Relaxed structures from a DFT study of a Si vacancy near the interface of SiO2 on the polar faces of 4H-SiC

They can include metastable forms and reference structures, such as a clean host or a free molecule. Learned potentials proposed many of the starting structures, and made any amorphous part.

A periodic cell (C91H8O63Si119, charge -1, net moment 3 μB), relaxed in r2SCAN:
281
Lattice="11.0972 0 0 -0.4268 11.089 0 -0.8096 0.6209 25.9901" pbc="T T T"
C 4.049 4.629 0.512
C 3.157 7.619 0.634
C 7.947 1.037 0.745
C 4.924 1.626 0.65
C 0.959 5.296 0.733
C 6.144 6.857 0.709
C 8.261 9.024 0.706
C 10.838 0.107 0.768
C 1.875 2.377 0.762
C 10 3.047 0.789
C 7.018 3.884 0.787
C 9.169 6.062 0.818
C 0.169 8.284 0.806
C 5.291 9.809 0.788
C 2.306 10.555 0.761
Si 3.616 2.89 1.243
Si 2.741 5.847 1.182
Si 5.725 5.124 1.308
Si 4.863 8.079 1.346
Si 7.018 10.316 1.283
Si 1.449 0.656 1.387
Si 6.583 2.169 1.362
Si 0.593 3.573 1.39
Si 8.723 4.313 1.399
Si -0.24 6.58 1.442
Si 7.839 7.317 1.362
Si 1.882 8.813 1.351
Si 9.969 9.494 1.385
Si 4.022 11.036 1.372
Si 9.62 1.36 1.503
C 2.735 5.835 3.131
C 6.578 2.145 3.247
C 3.609 2.89 3.169
C 5.712 5.107 3.205
C 7.857 7.314 3.242
C 4.861 8.065 3.226
C 1.889 8.799 3.235
C 7.016 10.305 3.2
C 4.021 11.028 3.248
C 1.456 0.663 3.263
C 9.586 1.381 3.335
C 0.603 3.602 3.263
C 8.719 4.351 3.269
C -0.24 6.566 3.292
C 9.982 9.515 3.263
Si 2.326 4.115 3.831
Si 4.431 6.335 3.841
Si 6.155 0.422 3.879
Si 3.173 1.17 3.872
Si 0.196 1.887 3.929
Si 8.284 2.627 3.902
Si 5.295 3.384 3.861
Si 10.43 4.837 3.9
Si 7.421 5.59 3.871
Si 1.479 7.065 3.86
Si 9.562 7.799 3.901
Si 6.572 8.565 3.856
Si 3.59 9.299 3.881
Si 0.602 10.021 3.888
Si 8.707 10.744 3.911
C 2.327 4.111 5.733
C 4.432 6.336 5.74
C 1.472 7.065 5.747
C 6.153 0.412 5.77
C 3.175 1.161 5.775
C 0.184 1.887 5.798
C 8.281 2.626 5.779
C 5.3 3.382 5.762
C 10.426 4.841 5.773
C 7.424 5.593 5.76
C 9.56 7.802 5.78
C 6.564 8.559 5.754
C 3.587 9.296 5.77
C 0.601 10.025 5.772
C 8.7 10.748 5.789
Si 1.468 0.658 6.416
Si 9.563 1.387 6.4
Si 6.571 2.135 6.397
Si 3.598 2.886 6.404
Si 0.625 3.619 6.389
Si 8.712 4.357 6.387
Si 5.712 5.119 6.393
Si 2.738 5.837 6.398
Si -0.236 6.572 6.381
Si 7.838 7.325 6.391
Si 4.85 8.056 6.406
Si 1.886 8.787 6.404
Si 9.992 9.528 6.409
Si 6.991 10.268 6.425
Si 4.027 11.008 6.421
C -0.238 6.577 8.247
C 1.471 0.664 8.299
C 9.561 1.384 8.268
C 6.569 2.13 8.276
C 3.607 2.878 8.298
C 0.625 3.615 8.26
C 8.713 4.356 8.259
C 5.71 5.134 8.283
C 2.725 5.822 8.273
C 7.83 7.336 8.27
C 4.839 8.052 8.292
C 1.871 8.793 8.271
C 9.991 9.536 8.286
C 6.986 10.269 8.32
C 4.034 10.995 8.324
Si 9.139 6.116 8.842
Si 7.857 0.913 8.934
Si 1.901 2.396 8.935
Si 10.024 3.101 8.862
Si 6.973 3.87 8.857
Si 4.01 4.614 8.94
Si 1.031 5.337 8.912
Si 0.177 8.298 8.903
Si 8.287 9.049 8.927
Si 2.318 10.502 8.934
Si -0.671 11.262 8.92
Si 4.874 1.635 8.959
Si 6.113 6.876 8.958
Si 3.131 7.548 9.02
Si 5.287 9.722 8.99
C 10.044 3.094 10.72
C 6.967 3.889 10.705
C 9.142 6.124 10.687
C 7.869 0.927 10.84
C 1.91 2.409 10.837
C 4.034 4.61 10.836
C 1.029 5.34 10.811
C 0.177 8.286 10.783
C 8.313 9.059 10.818
C 2.33 10.506 10.811
C -0.66 11.276 10.81
C 4.893 1.603 10.879
C 6.084 6.992 10.902
C 5.323 9.595 10.941
Si 8.726 4.361 11.116
Si 1.49 0.664 11.417
Si 5.738 5.155 11.409
Si 2.752 5.94 11.41
Si -0.259 6.564 11.398
Si 7.887 7.325 11.42
Si 1.941 8.701 11.367
Si 10.037 9.543 11.41
Si 9.59 1.425 11.461
Si 6.598 2.178 11.463
Si 3.607 2.899 11.507
Si 0.612 3.63 11.459
Si 7.034 10.271 11.47
Si 4.03 10.924 11.496
C 5.318 8.175 11.629
C 8.755 4.343 12.84
C 5.001 8.071 13.205
C 1.497 0.682 13.275
C 5.835 5.085 13.274
C -0.261 6.537 13.305
C 7.937 7.277 13.309
C 1.907 8.795 13.277
C 10.045 9.562 13.283
C 9.602 1.46 13.442
C 6.631 2.186 13.398
C 0.584 3.634 13.416
C 2.81 5.871 13.365
C 7.054 10.295 13.351
C 4.04 10.98 13.406
C 3.6 2.922 13.468
Si 7.655 5.446 13.809
Si 8.371 2.885 13.895
Si 10.217 4.8 13.86
Si 4.581 6.329 13.853
Si 1.455 7.083 13.886
Si 9.631 7.819 13.866
Si 3.604 9.201 13.94
Si 0.66 10.041 13.88
Si 8.762 10.786 13.945
Si 6.188 0.433 13.966
Si 3.184 1.149 13.966
Si 0.247 1.882 13.995
Si 5.358 3.427 13.964
Si 2.273 4.212 14.033
Si 6.703 8.537 13.957
C 8.736 4.413 15.163
H 1.266 7.171 15.331
O 4.839 6.246 15.504
O 9.563 7.954 15.502
O 0.711 10.213 15.539
O 6.067 0.443 15.586
O 2.98 1.038 15.604
O 5.519 3.672 15.597
O 7.007 8.577 15.605
O 3.45 8.886 15.573
O 8.763 10.533 15.583
O 0.441 1.663 15.662
O 2.004 4.486 15.665
Si 8.507 9.018 16.137
Si 1.55 0.554 16.217
H 8.716 4.456 16.249
Si 5.209 4.993 16.482
Si 6.233 0.753 17.141
H 10.405 1.728 17.093
Si 2.418 5.166 17.08
O 2.459 6.782 17.08
Si 3.136 8.26 17.051
O 7.448 1.803 17.318
O 3.913 4.644 17.391
O 6.299 5.341 17.628
O 8.771 8.972 17.71
O 1.65 0.44 17.827
O 4.889 1.44 17.75
O 4.578 8.187 17.776
O 6.115 10.417 17.865
O 10.016 1.526 17.958
O 2.159 9.159 17.993
O 1.533 4.623 18.328
Si 8.61 2.159 18.381
O 8.737 3.779 18.52
Si 5.606 9.077 18.628
O 8.972 6.486 18.695
Si 8.411 7.992 18.935
Si 1.513 10.333 18.906
Si 4.573 2.232 19.13
O 6.8 8.075 19.058
Si 5.894 5.064 19.213
O 3.014 2.634 19.268
O 5.516 3.501 19.36
Si 8.709 5.084 19.479
Si 1.902 3.734 19.643
O 0.11 9.983 19.634
H 4.838 5.943 19.704
O 8.159 1.462 19.776
O 4.88 9.578 19.969
O 7.23 5.248 20.116
O 2.531 10.681 20.143
O 0.543 3.026 20.177
O 4.979 1.196 20.299
O 9.078 8.581 20.273
O 9.796 4.872 20.652
Si 4.079 10.787 20.656
Si -0.973 9.689 20.799
O 2.448 4.667 20.885
Si 8.685 1.163 21.269
Si -0.505 3.607 21.284
O 9.279 10.988 21.277
O 9.549 2.467 21.719
O 1.048 6.701 21.759
O -0.218 9.033 22.076
O 7.372 0.926 22.213
Si 1.657 5.253 22.18
O 4.532 10.68 22.211
O 0.418 4.218 22.492
Si 0.19 7.64 22.764
Si 5.631 11.53 23.065
O 9.958 6.8 23.207
O 2.529 5.515 23.517
O 5.221 1.577 23.825
O 8.826 4.458 24.102
O 1.134 7.912 24.056
O 4.098 3.697 24.231
O 9.748 2.029 24.322
O 5.073 5.987 24.321
O 3.925 8.177 24.276
O 6.663 8.247 24.287
O 2.374 10.11 24.338
O 8.701 10.372 24.339
O 6.156 10.655 24.305
O -0.009 11.244 24.337
O 2.623 1.573 24.367
Si 9.58 5.878 24.477
Si 3.672 5.173 24.622
Si 4.074 2.199 24.756
Si 5.31 7.51 24.834
Si 2.431 8.556 24.779
Si 7.305 9.671 24.846
Si 1.491 11.316 24.912
Si 9.622 11.625 24.896
Si 8.785 3.121 25.054
O 7.43 2.141 25.333
O -0.104 5.666 25.289
O 8.533 6.76 25.357
H 0.986 3.01 25.657
H 6.238 4.491 25.682
H -0.661 8.859 25.701
H 4.45 10.44 25.686

A periodic cell (C91H8O63Si119, charge +2), relaxed in HSE06:
281
Lattice="11.0972 0 0 -0.4268 11.089 0 -0.8096 0.6209 25.9901" pbc="T T T"
C 4.063 4.621 0.524
C 3.172 7.612 0.646
C 4.938 1.622 0.673
C 0.976 5.288 0.742
C 6.159 6.851 0.722
C 8.278 9.02 0.72
C 10.858 0.101 0.789
C 7.971 1.033 0.753
C 1.893 2.367 0.786
C 10.022 3.037 0.815
C 7.038 3.877 0.798
C 9.191 6.056 0.823
C 0.189 8.279 0.831
C 5.311 9.805 0.805
C 2.324 10.548 0.785
Si 3.633 2.886 1.249
Si 2.757 5.84 1.182
Si 5.74 5.116 1.301
Si 4.88 8.073 1.343
Si 7.041 10.314 1.284
Si 1.465 0.648 1.399
Si 6.602 2.161 1.364
Si 0.614 3.566 1.401
Si 8.745 4.306 1.4
Si 7.859 7.31 1.356
Si 1.903 8.807 1.36
Si 9.986 9.489 1.391
Si 4.039 11.03 1.379
Si 9.641 1.35 1.515
Si -0.219 6.572 1.45
C 2.758 5.83 3.145
C 3.626 2.884 3.186
C 5.734 5.097 3.211
C 7.883 7.305 3.248
C 4.884 8.058 3.237
C 7.04 10.297 3.211
C 1.476 0.654 3.286
C 6.6 2.135 3.256
C 0.629 3.595 3.286
C 8.744 4.342 3.278
C -0.212 6.559 3.309
C 1.914 8.792 3.257
C 10.006 9.509 3.282
C 4.041 11.02 3.266
C 9.609 1.371 3.355
Si 5.316 3.372 3.846
Si 2.35 4.115 3.833
Si 4.455 6.326 3.826
Si 6.599 8.557 3.837
Si 6.176 0.412 3.869
Si 3.192 1.164 3.869
Si 0.217 1.882 3.932
Si 8.305 2.617 3.893
Si 10.454 4.83 3.895
Si 7.445 5.579 3.85
Si 1.507 7.059 3.859
Si 9.589 7.79 3.891
Si 3.616 9.29 3.878
Si 0.626 10.012 3.893
Si 8.729 10.735 3.911
C 4.465 6.326 5.746
C 6.173 0.397 5.77
C 3.192 1.156 5.783
C 0.206 1.885 5.813
C 8.302 2.614 5.778
C 5.32 3.363 5.757
C 2.354 4.12 5.759
C 10.453 4.836 5.779
C 7.452 5.577 5.752
C 1.506 7.063 5.764
C 9.594 7.792 5.784
C 6.599 8.547 5.752
C 3.623 9.282 5.793
C 0.631 10.014 5.798
C 8.722 10.736 5.804
Si 5.742 5.092 6.342
Si 7.876 7.307 6.342
Si 1.486 0.657 6.409
Si 9.582 1.38 6.387
Si 6.592 2.118 6.37
Si 3.619 2.879 6.39
Si 0.648 3.618 6.384
Si 8.74 4.34 6.359
Si 2.773 5.842 6.396
Si -0.203 6.564 6.365
Si 4.904 8.04 6.37
Si 1.919 8.782 6.403
Si 10.017 9.517 6.401
Si 7.009 10.26 6.407
Si 4.045 11.008 6.403
C 8.745 4.337 8.243
C -0.193 6.573 8.247
C 7.89 7.31 8.245
C 1.477 0.667 8.306
C 9.572 1.375 8.266
C 6.583 2.101 8.259
C 3.621 2.876 8.298
C 0.654 3.627 8.27
C 5.743 5.078 8.254
C 2.779 5.859 8.323
C 4.926 8.018 8.314
C 1.927 8.788 8.313
C 10.015 9.522 8.294
C 6.991 10.253 8.327
C 4.039 10.995 8.32
Si 10.051 3.088 8.845
Si 7.017 3.82 8.811
Si 9.194 6.084 8.8
Si 6.216 6.775 8.828
Si 7.869 0.897 8.915
Si 4.888 1.637 8.937
Si 1.912 2.399 8.926
Si 4.037 4.6 8.91
Si 1.068 5.346 8.914
Si 0.207 8.29 8.898
Si 8.298 9.035 8.892
Si 2.322 10.526 8.923
Si -0.669 11.258 8.908
Si 3.232 7.589 8.959
Si 5.28 9.732 8.962
C 9.18 6.089 10.646
C 10.062 3.076 10.711
C 7.009 3.818 10.659
C 7.839 0.88 10.824
C 1.91 2.427 10.834
C 4.067 4.652 10.811
C 1.087 5.376 10.825
C 0.199 8.288 10.792
C 8.245 9.003 10.782
C 2.299 10.546 10.814
C -0.692 11.264 10.801
C 4.88 1.638 10.871
C 3.386 7.689 10.937
C 5.189 9.577 10.933
Si 8.752 4.327 11.085
Si 5.816 5.045 11.339
Si 7.909 7.244 11.335
Si 1.44 0.698 11.416
Si -0.25 6.561 11.4
Si 9.994 9.536 11.397
Si 9.564 1.408 11.462
Si 6.598 2.146 11.457
Si 3.597 2.912 11.509
Si 0.611 3.636 11.465
Si 2.801 5.891 11.485
Si 1.865 8.854 11.451
Si 6.966 10.234 11.457
Si 3.958 11.019 11.517
C 4.551 8.389 11.621
C 8.719 4.345 12.806
C 4.827 8.122 13.113
C 5.805 5.139 13.186
C 7.827 7.267 13.2
C 1.443 0.7 13.266
C -0.324 6.545 13.288
C 1.825 8.825 13.302
C 9.974 9.567 13.258
C 6.982 10.309 13.308
C 9.551 1.461 13.434
C 6.595 2.206 13.376
C 0.539 3.644 13.408
C 2.747 5.883 13.362
C 3.982 11.015 13.411
C 3.56 2.954 13.459
Si 10.166 4.805 13.846
Si 7.616 5.445 13.771
Si 4.512 6.351 13.815
Si 9.541 7.823 13.81
Si 6.603 8.562 13.849
Si 8.331 2.897 13.878
Si 5.325 3.459 13.932
Si 1.374 7.094 13.905
Si 0.566 10.077 13.898
Si 8.689 10.785 13.932
Si 6.14 0.462 13.974
Si 3.12 1.183 13.977
Si 0.192 1.893 14
Si 3.483 9.276 14.018
Si 2.211 4.22 14.055
C 8.683 4.434 15.124
H 1.208 7.175 15.348
O 4.841 6.301 15.427
O 9.403 7.906 15.426
O 5.519 3.763 15.529
O 6.872 8.547 15.481
O 0.633 10.242 15.533
O 8.653 10.483 15.543
O 6.05 0.458 15.575
O 2.913 1.054 15.595
O 0.396 1.685 15.649
O 3.375 8.931 15.607
O 1.935 4.53 15.651
Si 8.359 8.972 16.088
Si 1.488 0.575 16.237
H 8.653 4.485 16.209
Si 5.19 5.061 16.452
O 2.403 6.815 17.036
H 10.386 1.831 17.131
Si 2.372 5.2 17.079
Si 3.078 8.286 17.105
Si 6.211 0.739 17.154
O 7.43 1.775 17.322
O 3.879 4.691 17.303
O 6.262 5.401 17.596
O 8.633 8.902 17.641
O 4.859 1.424 17.729
O 1.609 0.45 17.827
O 4.526 8.195 17.786
O 6.074 10.383 17.829
O 9.986 1.544 17.957
O 2.099 9.181 18.017
O 1.518 4.653 18.325
Si 8.578 2.164 18.397
O 8.689 3.787 18.487
O 8.925 6.479 18.697
Si 5.559 9.08 18.654
Si 8.347 7.975 18.934
Si 1.469 10.362 18.941
Si 4.544 2.242 19.101
O 6.738 8.069 19.087
O 2.992 2.662 19.213
Si 5.863 5.077 19.189
O 5.493 3.512 19.262
Si 8.674 5.073 19.478
Si 1.889 3.75 19.642
O 0.07 10.014 19.646
H 4.792 5.937 19.678
O 8.146 1.473 19.79
O 4.828 9.615 19.965
O 7.189 5.239 20.098
O 0.531 3.043 20.157
O 9.044 8.609 20.221
O 2.498 10.72 20.152
O 4.945 1.228 20.282
O 9.759 4.847 20.64
Si 4.046 10.827 20.668
Si 10.086 9.688 20.805
O 2.45 4.672 20.874
Si 8.675 1.168 21.284
Si -0.511 3.606 21.279
O 9.241 10.976 21.294
O 9.562 2.454 21.725
O 1.065 6.703 21.766
O -0.255 9.003 22.061
O 7.361 0.946 22.223
Si 1.663 5.252 22.177
O 4.518 10.722 22.21
O 0.419 4.223 22.472
Si 0.197 7.634 22.765
Si 5.634 11.535 23.075
O 9.984 6.78 23.23
O 2.537 5.494 23.518
O 5.241 1.565 23.874
O 8.841 4.453 24.143
O 1.145 7.928 24.052
O 9.769 2.022 24.345
O 4.114 3.69 24.253
O 5.081 5.98 24.341
O 3.938 8.171 24.295
O 6.685 8.231 24.317
O 6.167 10.633 24.294
O 2.631 1.575 24.398
O 2.4 10.112 24.367
O 8.716 10.368 24.368
O 0.007 11.231 24.366
Si 9.604 5.868 24.498
Si 3.681 5.166 24.618
Si 4.084 2.195 24.773
Si 5.322 7.503 24.84
Si 2.443 8.555 24.779
Si 7.318 9.664 24.848
Si 1.507 11.312 24.928
Si 9.639 11.618 24.911
Si 8.808 3.11 25.075
O -0.087 5.653 25.323
O 7.462 2.126 25.372
O 8.574 6.76 25.386
H 1.003 2.996 25.681
H 6.257 4.484 25.694
H -0.637 8.856 25.726
H 4.471 10.439 25.701

A periodic cell (C91H8O63Si119, charge +1, net moment 1 μB), relaxed in HSE06:
281
Lattice="11.0972 0 0 -0.4268 11.089 0 -0.8096 0.6209 25.9901" pbc="T T T"
C 4.064 4.621 0.523
C 3.173 7.611 0.646
C 4.939 1.621 0.673
C 0.977 5.287 0.742
C 6.16 6.85 0.722
C 8.279 9.02 0.718
C 10.859 0.1 0.788
C 7.972 1.033 0.752
C 1.894 2.366 0.785
C 10.023 3.037 0.813
C 7.039 3.876 0.797
C 9.192 6.055 0.822
C 0.191 8.278 0.829
C 5.312 9.804 0.803
C 2.325 10.547 0.784
Si 2.758 5.839 1.187
Si 3.634 2.884 1.253
Si 5.741 5.115 1.305
Si 4.881 8.072 1.347
Si 7.042 10.313 1.288
Si 1.467 0.647 1.402
Si 6.603 2.161 1.367
Si 0.615 3.565 1.403
Si 8.745 4.305 1.402
Si 7.86 7.309 1.359
Si 1.904 8.806 1.364
Si 9.988 9.488 1.393
Si 4.04 11.029 1.382
Si 9.642 1.35 1.517
Si -0.218 6.572 1.452
C 2.76 5.829 3.144
C 3.627 2.883 3.184
C 5.735 5.096 3.21
C 7.884 7.305 3.247
C 4.886 8.057 3.236
C 7.041 10.296 3.211
C 1.477 0.652 3.284
C 6.601 2.134 3.254
C 0.63 3.594 3.283
C 8.745 4.342 3.276
C -0.211 6.558 3.307
C 1.917 8.791 3.256
C 10.008 9.508 3.28
C 4.042 11.018 3.265
C 9.611 1.371 3.353
Si 2.351 4.114 3.836
Si 4.457 6.326 3.833
Si 6.599 8.556 3.845
Si 6.178 0.411 3.874
Si 3.194 1.162 3.874
Si 0.219 1.881 3.934
Si 8.306 2.616 3.896
Si 5.317 3.371 3.85
Si 10.455 4.829 3.898
Si 7.447 5.578 3.855
Si 1.508 7.058 3.864
Si 9.59 7.789 3.895
Si 3.618 9.289 3.886
Si 0.629 10.01 3.897
Si 8.731 10.734 3.914
C 4.467 6.326 5.746
C 6.175 0.396 5.768
C 3.195 1.154 5.781
C 0.208 1.883 5.81
C 8.303 2.613 5.776
C 5.321 3.363 5.755
C 2.355 4.118 5.754
C 10.454 4.835 5.777
C 7.454 5.577 5.75
C 1.508 7.061 5.762
C 9.595 7.791 5.782
C 6.6 8.545 5.753
C 3.626 9.28 5.795
C 0.634 10.012 5.796
C 8.725 10.736 5.799
Si 1.489 0.655 6.414
Si 9.584 1.379 6.389
Si 6.593 2.117 6.375
Si 3.621 2.878 6.393
Si 0.65 3.617 6.386
Si 8.742 4.34 6.363
Si 5.743 5.093 6.351
Si 2.775 5.84 6.4
Si -0.201 6.564 6.369
Si 7.875 7.306 6.352
Si 4.907 8.039 6.391
Si 1.922 8.78 6.412
Si 10.019 9.517 6.405
Si 7.012 10.259 6.412
Si 4.048 11.006 6.413
C 8.747 4.336 8.24
C -0.191 6.573 8.245
C 7.89 7.309 8.243
C 1.48 0.664 8.304
C 9.575 1.375 8.263
C 6.584 2.101 8.256
C 3.621 2.875 8.293
C 0.655 3.625 8.266
C 5.745 5.078 8.251
C 2.78 5.854 8.313
C 4.929 8.017 8.326
C 1.931 8.783 8.312
C 10.017 9.522 8.29
C 6.997 10.254 8.317
C 4.044 10.993 8.319
Si 10.053 3.088 8.845
Si 7.016 3.82 8.812
Si 9.195 6.086 8.802
Si 7.87 0.895 8.916
Si 4.886 1.636 8.944
Si 1.914 2.397 8.927
Si 4.038 4.6 8.909
Si 1.071 5.345 8.914
Si 6.22 6.771 8.869
Si 0.21 8.292 8.905
Si 8.3 9.035 8.892
Si 2.328 10.521 8.932
Si -0.665 11.257 8.909
Si 3.233 7.579 8.984
Si 5.291 9.733 8.987
C 9.18 6.089 10.644
C 10.062 3.077 10.707
C 7.01 3.821 10.657
C 7.841 0.883 10.821
C 1.91 2.427 10.831
C 4.066 4.653 10.807
C 1.085 5.374 10.82
C 0.189 8.295 10.792
C 8.246 9.005 10.779
C 2.299 10.546 10.816
C -0.692 11.265 10.799
C 4.873 1.651 10.868
C 3.335 7.686 10.93
C 5.192 9.633 10.929
Si 8.752 4.328 11.081
Si 5.813 5.051 11.332
Si 7.906 7.249 11.327
Si 1.448 0.692 11.414
Si -0.247 6.566 11.395
Si 1.885 8.833 11.443
Si 9.993 9.533 11.392
Si 6.951 10.23 11.444
Si 9.563 1.407 11.457
Si 6.593 2.145 11.45
Si 3.602 2.916 11.501
Si 0.613 3.638 11.46
Si 2.806 5.907 11.469
Si 3.982 11.004 11.504
C 4.567 8.377 11.631
C 8.723 4.343 12.801
C 5.808 5.139 13.183
C 7.83 7.266 13.194
C 4.82 8.131 13.181
C 1.442 0.701 13.265
C -0.319 6.544 13.283
C 1.827 8.826 13.304
C 9.975 9.567 13.254
C 6.981 10.301 13.304
C 9.551 1.46 13.43
C 6.596 2.203 13.37
C 0.542 3.645 13.405
C 2.756 5.885 13.354
C 3.981 11.018 13.409
C 3.561 2.955 13.453
Si 10.17 4.806 13.838
Si 7.618 5.445 13.761
Si 4.524 6.366 13.818
Si 9.544 7.822 13.799
Si 8.331 2.895 13.869
Si 5.326 3.457 13.92
Si 1.384 7.097 13.895
Si 6.586 8.549 13.852
Si 0.573 10.072 13.891
Si 8.684 10.78 13.921
Si 6.135 0.453 13.962
Si 3.126 1.18 13.966
Si 0.192 1.893 13.994
Si 2.22 4.225 14.042
Si 3.505 9.259 14.015
C 8.685 4.433 15.117
H 1.214 7.156 15.34
O 4.833 6.283 15.44
O 9.412 7.904 15.419
O 5.518 3.748 15.525
O 6.882 8.54 15.488
O 0.625 10.245 15.531
O 8.657 10.484 15.538
O 6.059 0.461 15.571
O 2.91 1.064 15.59
O 0.389 1.686 15.649
O 1.948 4.524 15.647
O 3.336 8.961 15.629
Si 8.367 8.971 16.076
Si 1.488 0.576 16.225
H 8.655 4.485 16.201
Si 5.188 5.043 16.448
O 2.406 6.808 17.047
Si 6.208 0.744 17.143
H 10.374 1.8 17.105
Si 2.379 5.194 17.072
Si 3.065 8.29 17.101
O 7.425 1.781 17.329
O 3.882 4.676 17.315
O 6.263 5.38 17.596
O 8.644 8.905 17.634
O 4.859 1.435 17.724
O 1.614 0.444 17.82
O 4.515 8.2 17.79
O 6.066 10.393 17.836
O 9.987 1.547 17.95
O 2.083 9.159 18.043
O 1.52 4.646 18.32
Si 8.581 2.166 18.392
O 8.692 3.789 18.495
Si 5.553 9.082 18.646
O 8.925 6.484 18.701
Si 8.347 7.982 18.923
Si 1.466 10.363 18.937
Si 4.543 2.241 19.1
O 6.738 8.074 19.077
O 2.989 2.654 19.225
Si 5.859 5.074 19.185
O 5.486 3.511 19.285
Si 8.67 5.078 19.479
Si 1.888 3.75 19.636
H 4.793 5.942 19.672
O 0.066 10.033 19.654
O 8.155 1.475 19.79
O 4.832 9.608 19.972
O 7.185 5.242 20.098
O 0.527 3.048 20.158
O 9.039 8.617 20.216
O 2.497 10.72 20.151
O 4.949 1.222 20.276
O 9.753 4.853 20.646
Si 4.046 10.823 20.663
Si 10.081 9.693 20.805
O 2.447 4.671 20.872
Si 8.675 1.172 21.284
Si -0.514 3.611 21.278
O 9.237 10.977 21.306
O 9.562 2.458 21.729
O 1.065 6.704 21.766
O -0.26 9.001 22.059
O 7.358 0.953 22.221
Si 1.663 5.252 22.175
O 4.515 10.725 22.209
O 0.418 4.226 22.472
Si 0.196 7.634 22.764
Si 5.632 11.537 23.073
O 9.984 6.779 23.23
O 2.538 5.493 23.516
O 5.24 1.566 23.874
O 1.145 7.929 24.05
O 8.844 4.451 24.141
O 9.771 2.021 24.345
O 4.113 3.689 24.252
O 5.08 5.98 24.338
O 3.938 8.17 24.294
O 6.682 8.232 24.316
O 6.168 10.632 24.287
O 2.632 1.573 24.398
O 2.398 10.111 24.367
O 8.716 10.368 24.367
O 0.008 11.23 24.366
Si 9.605 5.867 24.499
Si 3.68 5.165 24.62
Si 4.084 2.195 24.776
Si 5.321 7.502 24.842
Si 2.443 8.554 24.782
Si 7.317 9.665 24.849
Si 1.507 11.311 24.93
Si 9.64 11.617 24.913
Si 8.81 3.108 25.076
O -0.085 5.656 25.322
O 7.464 2.125 25.369
O 8.572 6.756 25.383
H 1.004 2.993 25.68
H 6.257 4.483 25.693
H -0.634 8.855 25.725
H 4.473 10.438 25.701
